Relaxed structures: P42/mnm CrO2(101) on I4/m Ti5Se4(110)

2 cells of CrO2(101) on 2 of Ti5Se4(110), with [11-1] along [001]; the film is strained by +4.8% and −2.5% in the plane and −1.3% along its normal. The learned potential PET-MAD placed the film on the substrate, for up to three pairs of terminations. DFT then relaxed up to 6 Å on each side of the interface, with the rest of the substrate held and the rest of the film rigid, and the same atoms of each slab alone.

The strained slab of P42/mnm CrO2(101) alone (20 Cr and 40 O atoms), relaxed in r2SCAN+rVV10:
60
Lattice="-6.9694 0 0 1.7423 -6.8293 0 0 0 25.6" pbc="T T F"
O -0.167 -6.435 7.309
O -2.479 -4.905 7.296
O -4.523 -3.02 7.31
O 0.135 -1.491 7.296
Cr -4.113 -4.618 8.048
Cr -1.499 -1.204 8.048
Cr -0.853 -4.932 8.052
Cr -5.209 -1.518 8.052
O -4.054 -6.456 8.695
O 0.918 -4.509 8.692
O -1.441 -3.041 8.695
O -3.437 -1.094 8.692
O -1.411 -5.394 9.676
O -3.792 -3.951 9.671
O -5.767 -1.98 9.676
O -1.178 -0.536 9.671
Cr -5.584 -3.773 10.389
Cr -2.03 -3.676 10.384
Cr -2.97 -0.359 10.389
Cr -6.386 -0.262 10.384
O -5.365 -5.475 11.12
O -0.343 -3.466 11.126
O -2.751 -2.061 11.12
O -4.698 -0.052 11.126
O -0.735 -6.393 12.052
O -2.658 -4.351 12.056
O -5.091 -2.978 12.052
O -0.045 -0.936 12.056
Cr -2.487 -6.117 12.8
Cr 0.997 -6.117 12.8
Cr -3.359 -2.703 12.8
Cr 0.126 -2.703 12.8
O -4.264 -5.803 13.526
O 0.252 -4.455 13.526
O -1.651 -2.388 13.526
O -4.104 -1.04 13.526
O 0.417 -6.74 14.473
O -2.036 -5.393 14.473
O -3.939 -3.326 14.473
O -6.392 -1.978 14.473
Cr -3.813 -5.078 15.199
Cr -0.328 -5.078 15.199
Cr -4.684 -1.663 15.199
Cr -1.199 -1.663 15.199
O -5.59 -4.764 15.925
O -1.073 -3.416 15.925
O -2.976 -1.349 15.925
O -5.429 -0.001 15.925
O -0.909 -5.701 16.872
O -3.362 -4.353 16.872
O -5.265 -2.287 16.872
O -0.748 -0.939 16.872
Cr -5.138 -4.039 17.598
Cr -1.654 -4.039 17.598
Cr -6.01 -0.624 17.598
Cr -2.525 -0.624 17.598
O -5.012 -5.791 18.324
O 0.054 -3.724 18.324
O -2.399 -2.377 18.324
O -4.302 -0.31 18.324
